Relaxed surfaces of MnSiF6 (R-3)

Miller indices refer to the conventional cell with roughly a = 5.2 Å, c = 13.4 Å. A slab's termination, or an adsorbate's site, needn't be the most stable one. Unless it was free, the lattice is the bulk crystal's, which may come from another functional.

A (01-12) slab (36 F, 6 Mn and 6 Si atoms), relaxed in r2SCAN+U:
48
Lattice="4.9938 0 0 0 10.5562 0 0 0 24.6973" pbc="T T F"
F 3.029 2.526 7.138
F 3.029 7.804 7.138
F 1.103 1.693 8.315
F 1.586 4.058 8.296
F 1.104 6.971 8.315
F 1.586 9.336 8.296
Si 2.483 2.643 8.653
Si 2.483 7.921 8.653
Mn 0.002 0.017 8.823
Mn 0.002 5.295 8.823
F 3.332 1.223 9.122
F 3.826 3.612 9.111
F 3.332 6.502 9.122
F 3.826 8.89 9.111
F 1.943 2.769 10.28
F 1.943 8.047 10.28
F 0.646 0.148 10.796
F 0.646 5.426 10.796
F 4.189 1.699 11.908
F 3.647 4.645 11.874
F 4.189 6.977 11.908
F 3.647 9.923 11.874
Si 0 0.277 12.349
Mn 2.497 2.916 12.349
Si 0 5.555 12.349
Mn 2.497 8.194 12.349
F 1.347 1.187 12.823
F 0.805 4.133 12.79
F 1.347 6.465 12.823
F 0.805 9.411 12.79
F 4.348 0.405 13.902
F 4.348 5.683 13.902
F 3.051 3.062 14.417
F 3.051 8.34 14.417
F 1.168 2.22 15.586
F 1.662 4.608 15.575
F 1.168 7.498 15.586
F 1.662 9.886 15.575
Mn 4.992 0.536 15.875
Mn 4.992 5.814 15.875
Si 2.511 3.189 16.045
Si 2.511 8.467 16.045
F 3.407 1.773 16.401
F 3.89 4.139 16.382
F 3.407 7.052 16.401
F 3.89 9.417 16.382
F 1.965 3.306 17.559
F 1.964 8.584 17.559

A (01-15) slab (60 F, 10 Mn and 10 Si atoms), relaxed in r2SCAN+U with the first 30 atoms held:
80
Lattice="4.9938 0 0 0 16.9115 0 0 0 25.5806" pbc="T T F"
Si 2.497 7.154 10.891
Si 0 15.61 10.891
F 4.194 0.169 11.136
F 1.697 8.625 11.136
F 0.576 4.027 11.662
F 3.872 7.776 11.657
F 3.072 12.483 11.662
F 1.375 16.231 11.657
Mn 2.497 1.083 12.022
Mn 0 9.538 12.022
F 3.618 2.846 12.387
F 1.921 6.594 12.382
F 1.121 11.301 12.387
F 4.418 15.05 12.382
F 0.8 1.996 12.908
F 3.297 10.452 12.908
Si 0 3.467 13.153
Si 2.497 11.923 13.153
F 4.194 4.939 13.397
F 1.697 13.394 13.397
F 3.072 0.34 13.924
F 1.375 4.089 13.918
F 0.576 8.796 13.924
F 3.872 12.545 13.918
Mn 2.497 5.852 14.283
Mn 0 14.308 14.283
F 4.418 2.908 14.643
F 3.618 7.615 14.648
F 1.921 11.364 14.643
F 1.121 16.071 14.648
F 3.236 2.95 7.223
F 0.739 11.406 7.223
F 1.533 1.262 7.702
F 4.03 9.717 7.702
F 4.736 5.921 8.024
F 2.24 14.377 8.024
Mn 4.834 7.833 8.343
Mn 2.337 16.289 8.343
F 3.691 0.907 8.464
Si 2.62 2.276 8.541
F 1.194 9.363 8.464
Si 0.123 10.731 8.541
F 1.474 3.499 8.757
F 3.971 11.954 8.757
F 3.04 7.691 9.393
F 0.543 16.146 9.393
F 3.718 3.06 9.571
Mn 4.988 4.683 9.649
F 1.221 11.516 9.571
Mn 2.491 13.139 9.649
F 1.992 1.528 10.006
F 4.488 9.983 10.006
F 1.074 6.581 10.124
F 3.57 15.037 10.124
F 3.263 5.68 10.623
F 0.766 14.136 10.623
F 0.826 6.78 15.178
F 3.323 15.236 15.178
Si 0.001 8.236 15.44
Si 2.498 16.692 15.44
F 1.756 1.342 15.593
F 4.253 9.797 15.593
F 3.912 0.433 16.166
F 1.415 8.889 16.166
F 2.966 5.077 16.324
F 0.469 13.533 16.325
Mn 0.052 2.087 16.482
F 0.859 4.218 16.458
Mn 2.548 10.543 16.482
F 3.355 12.674 16.458
F 4.415 7.792 16.884
F 1.919 16.248 16.884
Si 2.169 4.108 17.432
Si 4.665 12.564 17.432
F 3.519 3.167 17.499
F 1.021 11.623 17.499
F 1.357 2.766 18.09
F 3.853 11.222 18.09
F 2.114 5.067 18.66
F 4.61 13.523 18.66

A (4-2-23) slab (60 F, 10 Mn and 10 Si atoms), relaxed in r2SCAN+U with the first 29 atoms held:
80
Lattice="8.6495 0 0 1.4416 9.1879 0 0 0 26.1784" pbc="T T F"
F 8.835 2.546 10.844
Si 1.442 1.449 11.132
F 2.698 0.351 11.421
F 8.779 6.949 11.52
F 0.315 0.29 11.637
Mn 7.208 3.576 11.733
F 5.451 6.862 11.83
F 5.637 0.203 11.946
F 3.069 6.801 12.046
Si 4.325 5.703 12.334
F 5.581 4.606 12.622
F 1.571 2.016 12.722
F 3.198 4.545 12.838
Mn 1.442 7.831 12.935
F 6.893 1.929 13.031
F 8.52 4.458 13.147
F 4.51 1.868 13.247
Si 5.766 0.77 13.535
F 8.464 8.861 13.823
F 4.454 6.271 13.923
F 6.081 8.8 14.039
Mn 2.883 2.898 14.136
F 1.126 6.183 14.233
F 2.754 8.713 14.349
F 7.393 6.122 14.449
Si 8.649 5.025 14.737
F 1.256 3.928 15.025
F 5.896 1.337 15.125
F 7.523 3.867 15.241
F 4.662 7.449 6.594
F 5.454 1.618 7.125
F 2.466 8.522 7.239
Si 3.535 7.481 7.659
F 2.964 6.019 7.793
F 1.606 3.307 8.009
F 6.868 3.291 8.141
Mn 8.66 2.312 8.433
F 8.578 5.709 8.414
F 4.476 3.298 8.523
Si 5.691 2.127 8.636
F 7.045 1.068 8.849
F 4.196 7.823 9.051
F 4.624 0.956 9.268
Mn 2.817 4.239 9.348
F 1.275 0.95 9.53
F 1.197 7.457 9.456
F 7.382 7.441 9.635
Si 8.702 6.359 9.902
F 5.968 2.654 10.261
F 1.288 5.211 10.339
F 7.549 5.201 10.494
Mn 5.854 8.503 10.557
F 2.568 2.608 10.663
F 4.189 5.16 10.726
Mn 5.745 7.165 15.309
F 2.525 1.285 15.396
F 4.329 3.838 15.408
F 8.787 1.149 15.661
Si 1.444 0.118 15.955
F 4.18 8.263 16.246
F 8.785 5.571 16.329
F 1.836 8.11 16.536
Mn 7.119 2.235 16.553
F 3.072 5.477 16.577
F 5.486 5.565 16.589
F 7.103 7.704 16.93
Si 4.343 4.404 17.028
F 3.199 3.152 17.326
F 5.564 3.309 17.391
F 1.581 0.787 17.526
Mn 1.52 6.329 17.709
F 4.785 0.458 17.882
F 7.111 0.529 18.027
F 8.261 2.908 18.04
Mn 1.51 2.832 18.336
Si 7.4 8.593 18.275
F 4.259 4.938 18.558
F 8.686 7.482 18.609
F 1.495 4.746 18.914
F 6.803 8.265 19.702

A (2-1-13) slab (60 F, 10 Mn and 10 Si atoms), relaxed in r2SCAN+U with the first 32 atoms held:
80
Lattice="8.6495 0 0 -2.8832 10.1549 0 0 0 24.8707" pbc="T T F"
Mn 2.883 3.85 10.617
Mn 1.442 8.927 10.617
F 5.896 2.1 11.208
F 4.454 7.177 11.208
F 2.568 1.942 11.488
F 1.126 7.019 11.488
Si 1.442 0.697 11.704
F 0.186 1.831 11.684
F 1.256 4.64 11.724
Si 0 5.774 11.704
F -1.256 6.909 11.684
F -0.186 9.717 11.724
F -1.126 4.53 11.92
F -2.568 9.607 11.92
F 4.195 4.372 12.2
F 2.754 9.449 12.2
Mn 7.208 2.622 12.791
Mn 5.766 7.699 12.791
F 1.571 0.872 13.382
F 0.13 5.949 13.382
F 6.893 0.714 13.662
F 5.451 5.791 13.662
F 4.51 0.603 13.858
F 5.581 3.412 13.898
Si 4.325 4.546 13.878
F 3.069 5.681 13.858
F 4.139 8.49 13.898
Si 2.883 9.624 13.878
F 3.198 3.302 14.094
F 1.757 8.379 14.094
F -0.13 3.144 14.374
F -1.571 8.221 14.374
F 1.819 3.503 6.112
F 0.378 8.585 6.112
F -0.113 4.06 7.296
F -1.555 9.136 7.295
F 0.008 1.763 7.391
Si 1.186 2.929 7.432
F -1.428 6.839 7.39
Si -0.253 8.008 7.431
F 2.303 1.787 7.69
F 0.867 6.868 7.687
F 5.688 1.762 7.901
F 4.247 6.84 7.901
Mn 7.194 5.031 8.533
Mn 5.753 10.109 8.533
F 1.487 3.601 8.904
F 0.046 8.679 8.904
F 6.916 3.178 9.381
F 5.475 8.256 9.382
Si 5.755 1.908 9.508
F 4.501 3.062 9.535
Si 4.314 6.986 9.508
F 3.059 8.14 9.535
F 7.053 0.769 9.593
F 5.612 5.847 9.594
F 4.646 0.659 9.777
F 3.205 5.736 9.777
F 1.307 0.543 10.025
F -0.134 5.621 10.025
Mn 2.801 1.391 15.025
Mn 1.359 6.469 15.025
F 4.472 4.755 15.551
F 3.03 9.833 15.551
F 1.558 2.729 16.031
F 0.406 4.854 15.955
F 0.116 7.807 16.032
F -1.037 9.932 15.954
Si -0.024 3.243 16.134
F 6.943 3.601 16.127
Si -1.467 8.321 16.134
F 5.5 8.679 16.126
F 8.109 1.567 16.154
F 6.667 6.645 16.154
Mn 6.095 1.682 16.268
Mn 4.654 6.758 16.27
F 4.198 1.749 16.474
F 2.757 6.825 16.474
F -0.001 3.296 17.748
F -1.444 8.375 17.748

A (02-21) slab (72 F, 12 Mn and 12 Si atoms), relaxed in r2SCAN+U:
96
Lattice="9.3003 0 0 2.6814 9.6209 0 0 0 27.144" pbc="T T F"
F 4.744 6.139 5.909
Si 3.945 6.286 7.227
F 3.095 7.603 7.187
F 3.012 5.063 7.446
F 0.786 0.881 7.867
F 9.849 8.193 8.007
F 6.834 2.504 8.125
F 7.543 7.354 8.233
F 4.929 6.429 8.443
F 9.035 3.363 8.556
F 3.533 2.082 8.739
Mn 11.326 9.401 8.682
Mn 1.609 2.447 8.81
F 7.063 4.64 9.248
Si 8.746 7.733 9.265
F 8.29 9.39 9.286
Si 7.612 3.054 9.444
F 9.398 6.251 9.353
F 8.183 1.45 9.787
F 3.52 8.707 9.975
F 2.107 3.996 10.144
Mn 4.674 1.369 10.26
F 6.277 2.73 10.443
Mn 6.115 6.084 10.432
F 10.035 8.275 10.409
F 5.681 9.585 10.472
F 4.337 4.834 10.562
F 7.718 7.458 10.604
F 8.49 3.526 10.839
F 1.098 1.129 11.273
Si 4.362 9.129 11.398
F 3.596 2.748 11.532
Si 3.032 4.338 11.532
F 2.445 5.923 11.495
F 4.943 7.54 11.463
F 5.444 0.599 12.137
F 6.746 5.216 12.206
F 2.995 8.716 12.291
Mn 10.568 7.423 12.362
Mn 9.309 2.611 12.545
F 1.706 3.863 12.489
F 8.957 6.071 12.597
F 7.66 1.323 12.683
F 5.178 9.523 12.817
F 3.921 4.661 12.925
F 7.043 7.223 13.47
F 9.525 8.85 13.496
Si 6.301 0.834 13.572
F 5.758 2.439 13.647
Si 7.642 5.644 13.572
F 8.24 4.065 13.674
F 2.061 6.628 14.218
F 0.804 1.766 14.328
F 4.941 0.345 14.46
F 6.326 5.218 14.547
Mn 5.973 8.678 14.599
F 4.276 7.426 14.654
Mn 4.715 3.866 14.781
F 2.988 2.573 14.853
F 8.537 6.073 14.938
F 7.157 1.068 15.006
F 3.537 5.366 15.649
Si 2.95 6.951 15.61
F 2.386 8.54 15.611
Si 1.621 2.16 15.746
F 10.34 3.75 15.682
F 2.203 0.539 15.871
F 6.793 7.762 16.305
F 7.565 3.83 16.537
F 10.946 6.455 16.581
F 9.603 1.703 16.673
F 5.247 3.014 16.733
Mn 9.167 5.204 16.713
F 9.006 8.559 16.701
Mn 7.927 0.298 16.883
F 3.875 7.294 16.998
F 2.463 2.581 17.17
F 4.418 0.217 17.356
Si 7.671 8.235 17.7
F 5.886 5.038 17.788
F 6.993 1.899 17.856
Si 6.538 3.556 17.876
F 8.22 6.649 17.896
Mn 4.374 8.843 18.333
F 11.75 9.207 18.403
Mn 3.958 1.888 18.462
F 6.247 7.926 18.587
F 10.357 4.862 18.702
F 7.741 3.935 18.907
F 8.447 8.786 19.018
F 5.436 3.097 19.135
F 2.516 0.787 19.277
F 2.98 6.226 19.691
Si 2.044 5.005 19.914
F 2.892 3.687 19.955
F 10.55 5.157 21.235
